Relaxed point defects in NaSn2Cu3O6 (C2/m)

Each is one defect in a periodic cell, named by the atoms that it adds and removes. Nearby atoms may have rearranged, and its site needn't be the most stable one. Unless it was free, the lattice is the bulk crystal's, which may come from another functional.

Sn in place of one O atom (Cu15Na5O29Sn11, charge -1, atomic moments summing to 0.8 μB), loosely relaxed in r2SCAN:
60
Lattice="-7.4953 0 5.8681 0 9.7084 0 -6.4903 4.8542 -5.7799" pbc="T T T"
O -7.428 6.545 -4.72
O -7.452 12.818 -4.694
O -7.237 9.694 -4.639
Cu -6.497 4.814 -4.017
Sn -4.175 4.883 -3.196
Cu -7.399 6.758 -2.866
Cu -4.644 8.166 -2.864
Cu -4.652 11.232 -2.866
Cu -10.15 4.853 -2.829
Cu -10.158 7.747 -2.783
Cu -7.333 9.711 -2.807
Cu -10.175 11.671 -2.776
Cu -7.446 12.623 -2.843
O -2.111 9.7 -1.135
O -7.29 3.024 -1.032
O -1.745 3.077 -1.006
O -10.461 4.861 -1.049
O -1.749 6.621 -0.998
O -7.272 6.698 -1.048
O -10.081 7.853 -0.953
O -4.523 7.933 -1.037
O -7.579 9.73 -0.987
O -4.528 11.482 -1.039
O -4.743 4.855 -0.937
O -10.107 11.579 -0.947
Na -11.148 9.709 -0.151
Na -8.357 4.861 -0.086
Sn -2.759 1.606 0.01
Sn -5.535 3.245 0.05
Sn -2.762 8.091 0.017
Sn -5.531 6.465 0.054
Sn -13.93 8.113 0.12
Sn -8.301 8.107 0.08
Na -5.519 9.718 0.09
Sn -13.941 11.277 0.123
Sn -8.333 11.341 0.099
Na -2.767 4.848 0.183
Sn -11.115 6.454 0.268
Sn -11.177 12.983 0.255
O -6.514 1.785 1.143
O -6.327 4.855 1.116
O -6.49 7.948 1.128
O -9.113 9.715 1.124
O -3.431 9.705 1.12
O -3.767 3.005 1.163
O -9.196 3.094 1.185
O -9.125 6.653 1.189
O -3.767 6.693 1.169
O -12.195 8.165 1.173
O -12.201 11.245 1.17
Cu -6.392 2.025 2.947
Cu -6.705 4.858 2.908
Cu -6.457 7.659 2.932
Cu -9.601 9.689 2.889
Cu -9.286 3.242 3.012
Cu -9.181 6.555 3.02
O -6.85 4.844 4.73
O -6.413 7.751 4.748
O -6.371 1.94 4.763
Na -7.382 9.71 4.754

Sn in place of one Na atom (Cu15Na4O30Sn11, charge +3), loosely relaxed in r2SCAN:
60
Lattice="-7.4953 0 5.8681 0 9.7084 0 -6.4903 4.8542 -5.7799" pbc="T T T"
O -7.392 6.435 -4.743
O -7.242 9.71 -4.694
O -7.391 12.982 -4.744
Cu -4.824 4.857 -2.883
Cu -7.359 6.526 -2.867
Cu -4.667 7.84 -2.909
Cu -7.447 9.716 -2.87
Cu -4.666 11.575 -2.909
Cu -7.36 12.89 -2.868
Cu -10.233 4.856 -2.848
Cu -10.229 11.561 -2.849
O -4.881 4.857 -1.052
O -4.567 7.919 -1.079
O -7.681 9.711 -1.061
O -4.568 11.499 -1.079
O -1.744 3.023 -1.031
O -7.365 3.073 -1.04
O -10.497 4.857 -0.993
O -7.366 6.638 -1.039
O -1.744 6.686 -1.031
O -10.181 7.921 -1.024
O -1.824 9.711 -1.024
O -10.181 11.501 -1.025
Sn -2.853 1.641 0.013
Sn -5.602 3.242 0.048
Na -2.825 4.854 -0.011
Sn -5.604 6.469 0.05
Sn -8.372 8.099 0.034
Sn -2.852 8.071 0.013
Na -5.612 9.709 0
Sn -8.373 11.321 0.036
Sn -13.981 4.855 0.086
Na -8.363 4.856 0.084
Sn -11.127 6.494 0.071
Na -11.155 9.71 0.091
Sn -11.126 12.927 0.07
O -3.797 3.066 1.11
O -12.154 4.855 1.109
O -6.295 4.854 1.143
O -3.796 6.644 1.108
O -12.235 7.88 1.113
O -6.611 7.928 1.123
O -9.099 9.709 1.136
O -3.48 9.709 1.076
O -12.235 11.541 1.112
O -6.612 11.492 1.123
O -9.41 3.066 1.161
O -9.411 6.647 1.161
Cu -3.747 3.004 2.933
Cu -6.618 1.675 2.951
Cu -9.311 2.99 2.99
Cu -6.53 4.849 2.952
Cu -9.311 6.726 2.991
Cu -6.619 8.039 2.951
Cu -9.156 9.708 2.968
O -6.588 1.583 4.826
O -6.737 4.856 4.776
O -6.587 8.13 4.826
Sn -7.494 3.28 5.865
Sn -7.493 6.431 5.865

Sn in place of one Na atom (Cu15Na4O30Sn11, charge +1), loosely relaxed in r2SCAN:
60
Lattice="-7.4953 0 5.8681 0 9.7084 0 -6.4903 4.8542 -5.7799" pbc="T T T"
Sn -6.489 4.853 -5.77
O -7.529 6.658 -4.684
O -7.225 9.71 -4.687
O -7.523 12.767 -4.681
Cu -4.594 4.851 -2.864
Cu -4.65 7.874 -2.894
Cu -7.442 9.709 -2.86
Cu -4.646 11.549 -2.898
Cu -7.471 6.712 -2.847
Cu -7.466 12.716 -2.844
O -1.77 3.053 -1.059
O -4.863 4.856 -1.053
O -1.769 6.659 -1.063
O -4.597 7.91 -1.063
O -2.093 9.711 -1.082
O -4.599 11.508 -1.069
O -7.385 3.074 -1.025
O -10.467 4.855 -1.02
O -7.385 6.638 -1.027
O -10.145 7.941 -1.023
O -7.644 9.711 -1.038
O -10.145 11.478 -1.02
Sn -2.859 1.647 0.014
Sn -5.61 3.25 0.028
Na -2.803 4.857 0.013
Sn -5.613 6.456 0.031
Sn -2.851 8.063 0.015
Na -5.591 9.71 0.022
Na -8.388 4.856 0.058
Sn -11.12 6.501 0.066
Sn -8.369 8.107 0.053
Na -11.172 9.708 0.067
Sn -8.366 11.312 0.055
Sn -11.122 12.919 0.066
O -9.379 3.056 1.148
O -3.833 3.088 1.102
O -6.336 4.851 1.121
O -3.834 6.624 1.103
O -9.38 6.655 1.147
O -12.209 7.903 1.143
O -6.593 7.928 1.11
O -9.114 9.709 1.136
O -3.512 9.708 1.098
O -12.209 11.513 1.139
O -6.593 11.49 1.112
O -11.87 4.854 1.169
Cu -3.744 0.001 2.929
Cu -6.512 1.85 2.933
Cu -3.747 3.052 2.929
Cu -6.535 4.854 2.943
Cu -3.743 6.66 2.931
Cu -6.514 7.862 2.932
Cu -9.372 9.711 2.949
Cu -9.333 3.016 2.978
Cu -9.329 6.692 2.975
O -6.455 1.799 4.77
O -6.753 4.858 4.769
O -6.458 7.916 4.769
Sn -7.491 3.276 5.866
Sn -7.495 6.439 5.866

Sn in place of one Cu atom (Cu14Na5O30Sn11, charge +1), loosely relaxed in r2SCAN:
60
Lattice="-7.4953 0 5.8681 0 9.7084 0 -6.4903 4.8542 -5.7799" pbc="T T T"
O -7.522 6.647 -4.703
O -7.189 9.697 -4.682
O -7.498 12.766 -4.677
Cu -4.649 4.761 -2.881
Cu -7.512 6.678 -2.875
Sn -4.669 8.978 -2.88
Cu -4.635 11.724 -2.886
Cu -7.418 12.741 -2.851
Cu -10.206 4.875 -2.825
Cu -10.239 7.843 -2.839
Cu -7.377 9.69 -2.844
O -1.802 3.059 -1.084
O -4.872 4.839 -1.062
O -1.777 6.645 -1.061
O -7.374 6.654 -1.055
O -4.556 7.916 -1.058
O -2.115 9.698 -1.083
O -7.368 3.059 -1.027
O -10.462 4.87 -1.009
O -10.164 7.885 -1.013
O -7.641 9.706 -1.018
O -10.152 11.523 -1.044
O -4.591 11.506 -1.035
Na -11.185 9.715 -0.151
Sn -2.81 1.621 0.029
Na -2.8 4.846 0.012
Na -8.395 4.856 0.047
Sn -5.6 6.46 0.008
Na -0.009 9.702 0.005
Sn -11.191 12.955 0.045
Sn -5.605 3.246 0.056
Sn -11.198 6.463 0.1
Sn -8.396 8.083 0.053
Sn -2.786 8.074 0.056
Sn -8.399 11.33 0.055
Na -5.606 9.713 0.265
O -6.642 1.812 1.148
O -9.428 3.062 1.134
O -3.824 3.065 1.118
O -6.336 4.866 1.113
O -3.826 6.621 1.091
O -6.629 7.884 1.121
O -9.158 9.703 1.125
O -3.492 9.704 1.131
O -12.199 11.501 1.134
O -11.922 4.838 1.168
O -9.419 6.65 1.158
O -12.235 7.924 1.161
Cu -6.597 4.878 2.929
Cu -3.752 6.686 2.914
Cu -6.558 7.838 2.947
Cu -9.444 9.683 2.946
Cu -6.539 1.835 2.97
Cu -9.386 3.041 2.959
Cu -9.281 6.668 2.979
O -6.479 1.769 4.793
O -6.813 4.853 4.753
O -6.485 7.923 4.77
Sn -7.516 3.222 5.828
Sn -7.496 6.475 5.858
